Relaxed surfaces of CdZnSn2As4 (I-4)

Miller indices refer to the conventional cell with roughly a = 6.1 Å, c = 12.1 Å. A slab's termination, or an adsorbate's site, needn't be the most stable one. Unless it was free, the lattice is the bulk crystal's, which may come from another functional.

A (211) slab (16 As, 4 Cd, 8 Sn and 4 Zn atoms), relaxed in r2SCAN+rVV10 with the first 12 atoms held:
32
Lattice="7.214 0 0 -0.0737 11.0515 0 0 0 24.4483" pbc="T T F"
As 5.85 9.496 10.504
Zn 3.533 10.259 10.801
As 4.821 5.511 11.209
Cd 2.356 6.311 11.447
As 3.59 1.486 11.719
Sn 1.178 2.362 12.093
As 2.376 8.749 12.356
Sn 7.14 9.466 12.738
As 1.065 4.755 13.087
Zn 5.963 5.518 13.384
As 0.036 0.77 13.792
Cd 4.785 1.57 14.03
As 4.523 6.235 7.256
As 3.803 3.884 7.647
Sn 2.624 7.858 8.087
As 2.866 10.352 8.32
Zn 1.613 3.957 8.663
As 0.988 6.229 9.114
Cd 0.498 10.808 9.218
Sn 5.803 7.074 9.477
As 0.091 2.35 9.673
Sn 4.786 3.212 10.037
As 5.786 7.814 14.23
Sn 3.415 8.839 14.808
As 4.86 4.075 14.979
Sn 2.343 4.64 15.405
Zn 1.704 1.095 15.63
As 3.799 0.038 16.011
Cd 0.311 7.597 16.016
As 2.661 7.01 16.619
Sn 5.767 2.863 17.132
As 1.21 2.991 17.078

A (121) slab (16 As, 4 Cd, 8 Sn and 4 Zn atoms), relaxed in r2SCAN+rVV10 with the first 12 atoms held:
32
Lattice="7.214 0 0 0.0737 11.0515 0 0 0 24.4138" pbc="T T F"
Zn 6.036 5.534 10.419
As 3.72 4.782 10.741
Cd 4.858 9.482 11.064
As 2.393 8.745 11.455
Sn 3.607 2.379 11.71
As 1.195 1.492 12.058
Sn 2.429 6.327 12.356
As 7.194 5.548 12.585
Zn 1.251 10.275 13.001
As 6.149 9.523 13.324
Cd 7.214 3.171 13.647
As 4.749 2.434 14.038
Sn 5.098 6.859 7.152
As 2.489 7.212 7.183
As 1.085 11.007 7.869
Zn 3.13 0.51 8.613
As 6.888 4.084 8.607
Cd 2.028 5.109 8.682
Sn 1.283 8.597 9.053
As 6.021 7.815 9.429
Sn 0.13 1.768 9.624
As 4.905 0.843 10.069
Sn 6.038 7.178 14.431
As 3.554 6.136 14.75
Sn 4.945 11.042 14.98
As 2.531 10.166 15.135
Zn 3.047 3.72 15.175
Cd 1.905 7.753 15.972
Sn 0.964 0.8 16.316
As 0.954 3.321 16.257
As 6.715 7.927 16.953
As 6.254 10.349 17.225

A (101) slab (24 As, 6 Cd, 12 Sn and 6 Zn atoms), relaxed in r2SCAN+rVV10 with the first 22 atoms held:
48
Lattice="7.214 0 0 -2.3555 10.7978 0 0 0 30.2413" pbc="T T F"
Cd 4.785 1.093 11.781
Cd 0 6.492 11.781
As 2.319 0.633 12.477
As 4.749 6.032 12.477
Zn 1.178 2.716 13.103
Zn 3.607 8.115 13.103
As 6.075 2.21 13.746
As 1.291 7.609 13.746
Sn 4.785 4.339 14.425
Sn 0 9.738 14.425
As 2.336 3.765 14.999
As 4.765 9.164 14.999
Sn 5.963 0.563 15.746
Sn 1.178 5.962 15.746
As 5.98 5.35 16.476
As 1.195 10.749 16.476
Cd 2.356 2.186 17.068
Cd 4.785 7.585 17.068
As -0.11 1.726 17.764
As 2.319 7.125 17.764
Zn 5.963 3.809 18.39
Zn 1.178 9.208 18.39
As 3.618 10.516 7.159
As 0.717 0.947 8.15
Zn 4.543 1.283 8.193
As 3.551 6.314 8.213
Zn -1.429 6.957 8.625
Sn -0.057 3.626 8.707
Sn 2.742 8.714 8.977
As 0.196 8.259 9.714
As 4.846 2.883 9.857
Sn -1.252 10.395 10.398
Sn 3.395 4.947 10.479
As 1.027 4.147 11.11
As 3.636 9.612 11.226
As -1.091 8.622 18.976
As 3.614 3.301 19.073
Sn -2.287 10.773 19.684
Sn 2.361 5.464 19.834
As 2.431 10.271 20.21
As -0.178 4.943 20.441
Sn 3.889 1.723 21.188
Sn -1.437 7.299 21.193
As 1.409 0.684 21.921
Cd 6.533 2.719 21.86
As 3.438 6.391 22.041
Cd 1.851 8.494 22.044
As -0.56 9.204 22.952

A (102) slab (20 As, 5 Cd, 10 Sn and 5 Zn atoms), relaxed in r2SCAN+rVV10 with the first 8 atoms held:
40
Lattice="5.9203 0 0 0 16.6814 0 0 0 22.8837" pbc="T T F"
As 1.529 2.062 11.36
Sn 0 4.138 11.449
Zn 0 8.309 11.449
Cd 0 12.479 11.449
Sn 0 16.649 11.449
As 1.412 6.298 11.455
As 1.431 10.305 11.456
As 1.548 14.57 11.524
As 1.495 6.235 6.822
As 1.868 2.148 6.965
As 1.683 14.45 6.963
As 1.645 10.45 7.068
Cd 0.482 16.677 7.594
Sn 0.394 4.039 7.685
Sn 0.333 8.334 7.714
Zn 0.45 12.527 7.694
Cd 2.832 6.177 9.208
Sn 2.9 14.598 9.221
As 4.386 0.069 9.299
Zn 2.839 1.988 9.257
As 4.329 4.012 9.346
Sn 2.979 10.45 9.334
As 4.514 12.531 9.255
As 4.422 8.266 9.49
As 4.522 8.269 13.477
As 4.265 12.587 13.507
Sn 2.95 10.32 13.603
Zn 2.899 14.634 13.585
As 4.352 16.608 13.557
Cd 2.79 2.092 13.723
As 4.508 4.099 13.654
Sn 2.924 6.188 13.651
Sn 0.333 12.54 15.105
Sn 0.388 0.09 15.233
Zn 0.466 4.164 15.229
Cd 0.438 8.164 15.335
As 1.701 14.602 15.806
As 1.651 10.469 15.884
As 1.793 6.054 15.957
As 1.523 2.144 16.098

A (103) slab (32 As, 8 Cd, 16 Sn and 8 Zn atoms), relaxed in r2SCAN+rVV10 with the first 22 atoms held:
64
Lattice="11.0517 0 0 3.1714 11.4079 0 0 0 27.4464" pbc="T T F"
As 5.394 3.16 11.672
As 6.979 8.864 11.672
Cd 7.832 3.967 12.09
Cd 9.418 9.671 12.09
As 9.379 1.93 12.573
As 10.965 7.634 12.573
Sn 11.772 2.872 12.907
Sn 13.358 8.576 12.907
As 2.306 0.845 13.23
As 3.891 6.549 13.23
Sn 4.661 1.777 13.723
Sn 6.247 7.481 13.723
As 7.908 5.553 14.152
As 9.494 11.257 14.152
Zn 8.601 0.681 14.54
Zn 10.187 6.385 14.54
As 11.688 4.482 14.938
As 13.274 10.186 14.938
Cd 3.075 5.29 15.356
Cd 4.661 10.994 15.356
As 4.622 3.253 15.839
As 6.207 8.957 15.839
As 7.898 8.407 7.535
As 5.81 3.787 7.848
As 9.762 1.7 8.042
Sn 5.737 9.761 8.004
As 11.778 7.393 8.07
Zn 8.175 3.489 8.505
Zn 10.072 9.095 8.456
Cd 3.139 8.18 8.718
Cd 0.937 2.464 9.053
As 4.869 5.814 9.054
As 2.919 0.667 9.182
Sn 5.337 1.722 9.496
Sn 7.082 7.104 9.657
As 10.094 11.034 9.926
As 8.824 5.249 10.044
Sn 9.352 0.512 10.309
Sn 11.189 6.277 10.32
As 3.176 9.918 10.823
As 1.685 4.23 10.856
Zn 3.979 5.082 11.216
Zn 5.454 10.785 11.231
Sn 6.981 4.25 16.209
Sn 8.593 9.944 16.184
As 8.605 2.196 16.55
As 10.088 7.8 16.585
Sn 12.449 8.862 17.042
Sn 10.98 3.154 17.073
As 3.243 7.068 17.291
As 1.788 1.307 17.472
Zn 5.557 7.66 17.84
Zn 4.136 2.158 17.96
Cd 7.906 0.508 18.378
As 8.501 11.395 18.41
As 6.577 5.494 18.494
Cd 9.369 6.386 18.746
Sn 2.595 5.234 18.925
Sn 4.056 10.87 19.009
As 11.157 4.471 19.384
As 12.652 10.114 19.372
As 4.817 4.033 19.601
Sn 7.946 9.091 19.63
As 5.386 8.942 20.047

A (001) slab (24 As, 6 Cd, 12 Sn and 6 Zn atoms), relaxed in r2SCAN+rVV10 with the first 28 atoms held:
48
Lattice="5.9203 0 0 0 11.8405 0 0 0 32.0055" pbc="T T F"
Cd 0 0 11.539
Sn 2.96 2.96 11.539
Cd 0 5.92 11.539
Sn 2.96 8.88 11.539
As 1.548 1.431 13.065
As 4.372 4.489 13.065
As 1.548 7.352 13.065
As 4.372 10.409 13.065
Zn 2.96 0 14.477
Sn 0 2.96 14.477
Zn 2.96 5.92 14.477
Sn 0 8.88 14.477
As 4.392 1.412 15.889
As 1.529 4.508 15.889
As 4.392 7.332 15.889
As 1.529 10.429 15.889
Sn 0 0 17.415
Cd 2.96 2.96 17.415
Sn 0 5.92 17.415
Cd 2.96 8.88 17.415
As 1.412 1.529 18.94
As 4.508 4.392 18.94
As 1.412 7.449 18.94
As 4.508 10.312 18.94
Sn 2.96 0 20.352
Zn 0 2.96 20.352
Sn 2.96 5.92 20.352
Zn 0 8.88 20.352
As 0.823 0.885 7.012
As 4.994 10.919 7.015
Sn 2.898 11.809 8.428
Sn 2.135 6.593 8.669
Zn 0.298 2.43 8.795
Zn 5.444 9.352 8.794
As 1.455 4.325 9.865
As 4.403 7.417 9.897
As 4.36 1.492 10.006
As 1.454 10.242 9.988
As 4.375 7.514 21.776
As 1.482 10.315 21.787
As 4.413 1.62 21.859
As 1.421 4.393 21.876
Sn 2.185 2.237 23.16
Cd 0.327 6.382 23.191
Cd 5.533 11.499 23.195
Sn 2.938 8.918 23.492
As 4.985 9.757 25.041
As 0.902 8.09 25.055

A (101) slab (12 As, 3 Cd, 6 Sn and 3 Zn atoms), relaxed in r2SCAN+rVV10 with the first 10 atoms held:
24
Lattice="5.9203 0 0 -2.9601 6.5788 0 0 0 29.5452" pbc="T T F"
Cd 2.96 3.915 11.781
As 4.392 1.856 12.477
Zn 0 6.538 13.103
As 1.412 4.634 13.746
Sn 0 2.583 14.425
As 1.529 0.585 14.999
Sn 2.96 5.206 15.746
As -1.412 3.258 16.476
Cd 2.96 1.251 17.068
As 1.431 5.771 17.764
As -2.164 5.533 7.125
As 4.848 0.377 8.088
Zn 2.92 3.547 8.092
Sn -0.131 5.354 8.951
As 1.289 3.238 9.743
Sn -0.067 1.098 10.436
As -1.318 5.904 11.184
Zn 0.064 3.814 18.412
As 1.524 1.989 19.102
Sn -2.953 6.578 19.758
As -1.578 4.354 20.181
Sn 2.725 2.605 21.462
Cd 0.207 5.422 21.607
As 4.732 0.778 21.973

A (103) slab (16 As, 4 Cd, 8 Sn and 4 Zn atoms), relaxed in r2SCAN+rVV10 with the first 12 atoms held:
32
Lattice="5.9203 0 0 -2.9601 10.6479 0 0 0 27.0173" pbc="T T F"
As 1.431 4.35 11.243
Cd 0 6.483 11.661
As 1.548 8.519 12.144
Sn 0 10.573 12.477
As 4.489 1.995 12.801
Sn 2.96 4.015 13.294
As -1.548 6.132 13.723
Zn 2.96 8.104 14.111
As -1.529 10.061 14.509
Cd 0 1.546 14.927
As 1.548 3.582 15.41
Sn 0 5.636 15.744
As 0.735 4.56 7.449
As 1.636 9.003 7.636
Zn 0.342 6.952 8.112
Cd 3.462 0.511 8.543
As 4.895 3.062 8.62
Sn 2.869 4.705 9.107
As -1.578 6.843 9.581
Sn 2.908 8.961 9.888
As 1.452 0.483 10.361
Zn -0.033 2.454 10.788
As 1.561 7.706 16.12
Sn -0.053 9.683 16.63
As 4.28 1.249 16.988
Zn 2.939 3.264 17.441
As -1.384 5.107 17.935
Cd 3.184 7.371 18.134
Sn 0.304 0.944 18.623
As -1.305 9.406 18.956
Sn 0.918 5.236 19.245
As 1.766 2.795 19.638

A (121) slab (32 As, 8 Cd, 16 Sn and 8 Zn atoms), relaxed in r2SCAN+rVV10 with the first 24 atoms held:
64
Lattice="11.0517 0 0 -0.0962 14.4278 0 0 0 24.7114" pbc="T T F"
As 0.001 5.924 10.512
As -0.047 13.137 10.512
Cd 4.709 4.816 10.835
Cd 4.661 12.03 10.835
As 4.003 0.063 11.226
As 3.955 7.277 11.226
Sn 8.649 6.02 11.48
Sn 8.601 13.234 11.48
As 7.794 1.213 11.829
As 7.746 8.427 11.829
Sn 1.586 0.011 12.126
Sn 1.538 7.224 12.126
As 0.79 2.455 12.356
As 0.742 9.668 12.356
Zn 5.526 1.215 12.772
Zn 5.478 8.429 12.772
As 4.758 3.526 13.095
As 4.71 10.74 13.095
Cd 9.466 2.419 13.418
Cd 9.418 9.633 13.418
As 8.712 4.879 13.809
As 8.664 12.093 13.809
Sn 2.354 3.623 14.063
Sn 2.306 10.837 14.063
As 2.782 6.216 7.554
As 6.282 8.598 7.623
As 6.18 1.428 7.707
As 10.264 2.893 8.191
Zn 6.781 6.457 8.306
As 10.426 9.775 8.253
Cd 0.545 7.462 8.394
Zn 6.568 13.718 8.517
Cd 10.997 0.637 8.909
Sn 3.899 8.419 8.859
As 3.087 10.896 8.927
Sn 3.969 1.81 9.122
As 2.744 4.255 9.153
Sn 8.032 2.326 9.417
Sn 8.123 9.422 9.366
As 7.099 4.732 9.83
As 7.122 11.884 9.833
Zn 0.917 10.596 9.992
Zn 0.546 3.576 10.16
As 1.408 6.031 14.495
As 1.498 13.279 14.459
Sn 6.349 4.767 14.843
Sn 6.193 12.096 14.822
As 5.67 0.214 15.007
As 5.452 7.28 14.995
Zn 10.273 13.157 15.237
Zn 10.168 5.916 15.439
Cd 3.199 0.5 15.706
As 9.444 0.883 15.704
Cd 2.953 7.731 15.749
As 9.625 8.314 15.91
Sn 7.141 8.876 16.148
Sn 10.747 10.62 16.474
As 2.409 2.83 16.587
As 2.289 10.088 16.576
Sn 10.866 2.746 16.656
Sn 7.184 1.082 17.109
As 7.063 3.861 17.238
As 6.658 11.116 17.165
As 9.384 4.665 17.491

A (102) slab (40 As, 10 Cd, 20 Sn and 10 Zn atoms), relaxed in r2SCAN+rVV10 with the first 32 atoms held:
80
Lattice="5.9203 0 0 0 33.3627 0 0 0 24.8056" pbc="T T F"
As 1.529 2.062 11.36
Sn 0 4.138 11.449
Zn 0 8.309 11.449
Cd 0 12.479 11.449
Sn 0 16.649 11.449
As 1.529 18.743 11.36
Sn 0 20.82 11.449
Zn 0 24.99 11.449
Cd 0 29.161 11.449
Sn 0 33.331 11.449
As 1.412 6.298 11.455
As 1.431 10.305 11.456
As 1.548 14.57 11.524
As 1.412 22.98 11.455
As 1.431 26.987 11.456
As 1.548 31.251 11.524
As 4.489 8.301 13.445
As 4.489 24.982 13.445
Cd 2.96 2.037 13.534
Sn 2.96 6.208 13.534
Sn 2.96 10.378 13.534
As 4.372 12.538 13.54
Zn 2.96 14.548 13.534
As 4.392 16.545 13.541
Cd 2.96 18.719 13.534
Sn 2.96 22.889 13.534
Sn 2.96 27.059 13.534
As 4.372 29.219 13.54
Zn 2.96 31.23 13.534
As 4.392 33.226 13.541
As 4.508 4.128 13.609
As 4.508 20.81 13.609
As 1.513 6.239 6.842
As 1.853 2.097 6.965
As 1.634 14.599 6.988
As 1.882 19.121 6.991
As 1.67 31.008 6.996
As 1.629 10.518 7.073
As 1.608 26.865 7.091
Sn 0.138 24.615 7.215
Cd 0.529 16.935 7.576
Cd 0.502 33.266 7.605
Sn 0.411 4.022 7.686
Sn 0.349 8.364 7.705
Zn 0.444 12.628 7.698
Zn 0.497 29.003 7.699
Sn 0.898 21.299 7.948
Zn 2.841 1.956 9.25
Cd 2.853 6.181 9.22
Sn 2.894 14.663 9.218
Zn 2.927 18.778 9.203
As 4.535 20.738 9.243
Sn 2.93 31.187 9.223
As 4.383 0.019 9.296
As 4.336 3.994 9.342
Sn 2.981 10.481 9.329
As 4.497 12.581 9.256
As 4.405 16.806 9.29
Sn 2.978 26.982 9.275
As 4.513 29.095 9.263
Cd 2.998 22.873 9.352
As 4.571 24.924 9.42
As 4.431 8.29 9.474
Sn 0.651 16.906 15.04
Zn 0.518 4.161 15.137
Sn 0.457 0.099 15.184
Sn 0.412 12.514 15.174
Sn 0.378 29.237 15.224
Cd 0.448 8.142 15.261
Cd 0.274 25.194 15.346
As 1.446 20.279 15.744
As 1.733 14.623 15.753
As 1.662 22.754 15.808
As 1.784 31.292 15.794
As 1.637 2.149 15.946
As 1.838 6.049 15.856
As 1.712 10.41 15.856
As 1.813 27.179 15.945
Zn 5.016 20.939 16.027
As 2.996 21.415 17.35

A (211) slab (24 As, 6 Cd, 12 Sn and 6 Zn atoms), relaxed in r2SCAN+rVV10 with the first 20 atoms held:
48
Lattice="7.214 0 0 -0.0737 11.0515 0 0 0 29.614" pbc="T T F"
As 3.59 1.486 11.719
Sn 1.178 2.362 12.093
As 2.376 8.749 12.356
Sn 7.14 9.466 12.738
As 1.065 4.755 13.087
Zn 5.963 5.518 13.384
As 0.036 0.77 13.792
Cd 4.785 1.57 14.03
As 5.946 7.796 14.302
Sn 3.533 8.673 14.675
As 4.805 4.008 14.939
Sn 2.356 4.725 15.321
As 3.494 0.014 15.67
Zn 1.178 0.777 15.967
As 2.392 7.08 16.374
Cd 7.14 7.88 16.613
As 1.161 3.055 16.885
Sn 5.963 3.932 17.258
As -0.054 10.319 17.521
Sn 4.711 11.035 17.904
As 4.479 6.243 7.359
As 3.768 3.888 7.695
Sn 2.546 7.842 8.123
As 2.779 10.348 8.241
Zn 1.583 3.953 8.704
As 0.876 6.213 9.095
Cd 0.421 10.805 9.151
Sn 5.703 7.05 9.622
As 0.061 2.344 9.69
Sn 4.767 3.215 10.066
As 5.77 9.542 10.443
Zn 3.394 10.288 10.695
As 4.721 5.447 11.36
Cd 2.246 6.324 11.398
As 5.907 6.322 18.291
Zn 3.579 6.982 18.526
As 4.788 2.35 18.998
As 3.337 9.324 19.327
Cd 2.208 3.055 19.356
Sn 0.984 10.364 19.976
As 2.444 5.607 20.154
Sn 7.151 6.186 20.619
Zn 6.445 2.606 20.82
Cd 5.071 9.117 21.124
As 1.291 1.506 21.296
As 0.2 8.567 21.799
Sn 3.385 4.457 22.331
As 6.036 4.528 22.287

A (102) slab (32 As, 8 Cd, 16 Sn and 8 Zn atoms), relaxed in r2SCAN+rVV10 with the first 18 atoms held:
64
Lattice="5.9203 0 0 0 16.6814 0 0 0 29.1391" pbc="T T F"
As 1.548 14.57 11.524
As 4.489 8.301 13.445
Cd 2.96 2.037 13.534
Sn 2.96 6.208 13.534
Sn 2.96 10.378 13.534
As 4.372 12.538 13.54
Zn 2.96 14.548 13.534
As 4.392 16.545 13.541
As 4.508 4.128 13.609
As 1.529 14.541 15.53
As 1.412 2.096 15.625
Zn 0 4.107 15.619
As 1.431 6.103 15.626
Cd 0 8.277 15.619
Sn 0 12.447 15.619
Sn 0 16.618 15.619
As 1.548 10.368 15.694
As 4.489 4.099 17.616
As 1.494 6.224 6.783
As 1.86 2.119 6.907
As 1.671 14.432 6.939
As 1.658 10.438 7.045
Cd 0.466 16.653 7.563
Sn 0.412 4.019 7.652
Sn 0.347 8.327 7.696
Zn 0.436 12.507 7.67
Cd 2.895 6.184 9.115
Zn 2.822 1.98 9.197
As 4.505 12.518 9.23
Sn 2.868 14.566 9.213
As 4.356 0.048 9.254
As 4.337 3.991 9.309
Sn 2.985 10.43 9.319
As 4.461 8.262 9.497
As 1.543 2.047 11.313
Sn 5.902 4.129 11.426
As 1.456 6.276 11.37
As 1.423 10.289 11.427
Cd 5.908 12.486 11.429
Sn 5.881 16.64 11.394
Zn 0.037 8.262 11.49
Sn 2.947 2.007 17.706
Zn 2.952 10.314 17.723
Cd 3.005 14.502 17.68
Sn 2.931 6.181 17.751
As 4.4 8.33 17.761
As 4.413 12.306 17.76
As 4.538 16.619 17.842
As 1.411 1.972 19.833
As 1.569 10.294 19.76
As 1.354 14.614 19.76
Sn 0.018 12.359 19.892
Zn 0.001 16.655 19.903
Cd 5.732 4.118 19.98
As 1.53 6.131 19.954
Sn 5.87 8.23 19.969
Sn 3.322 14.571 21.387
Sn 3.374 2.131 21.505
Zn 3.422 6.202 21.52
Cd 3.401 10.206 21.618
As 4.68 16.639 22.091
As 4.637 12.504 22.175
As 4.738 8.089 22.275
As 4.504 4.184 22.374

A (121) slab (24 As, 6 Cd, 12 Sn and 6 Zn atoms), relaxed in r2SCAN+rVV10 with the first 20 atoms held:
48
Lattice="7.214 0 0 0.0737 11.0515 0 0 0 29.5796" pbc="T T F"
Sn 3.607 2.379 11.71
As 1.195 1.492 12.058
Sn 2.429 6.327 12.356
As 7.194 5.548 12.585
Zn 1.251 10.275 13.001
As 6.149 9.523 13.324
Cd 7.214 3.171 13.647
As 4.749 2.434 14.038
Sn 6.036 7.12 14.293
As 3.624 6.233 14.641
Sn 4.785 0.016 14.939
As 2.409 10.289 15.168
Zn 3.607 3.964 15.584
As 1.291 3.212 15.907
Cd 2.429 7.912 16.23
As 7.178 7.175 16.621
Sn 1.178 0.809 16.876
As 6.053 10.974 17.224
Sn 7.214 4.757 17.521
As 4.765 3.978 17.751
Sn 5.098 6.855 7.095
As 2.493 7.191 7.17
As 1.141 11.017 7.861
As 6.926 4.008 8.497
Zn 3.175 0.494 8.668
Cd 2.055 5.059 8.656
Sn 1.311 8.607 9.024
As 6.069 7.764 9.374
Sn 0.131 1.738 9.622
As 4.939 0.766 10.157
Zn 6.174 5.464 10.31
As 3.763 4.786 10.683
Cd 4.863 9.327 11.035
As 2.362 8.76 11.453
Zn 6.105 8.71 18.139
As 3.793 7.95 18.382
Cd 4.976 1.65 18.98
As 2.42 0.89 19.237
Sn 3.617 5.638 19.551
As 1.159 4.556 19.901
Sn 2.601 9.469 20.067
As 0.184 8.582 20.264
Zn 0.722 2.129 20.398
Cd 6.733 6.179 21.104
As 5.875 1.737 21.546
Sn 5.912 10.257 21.467
As 4.327 6.348 22.065
As 3.884 8.771 22.323
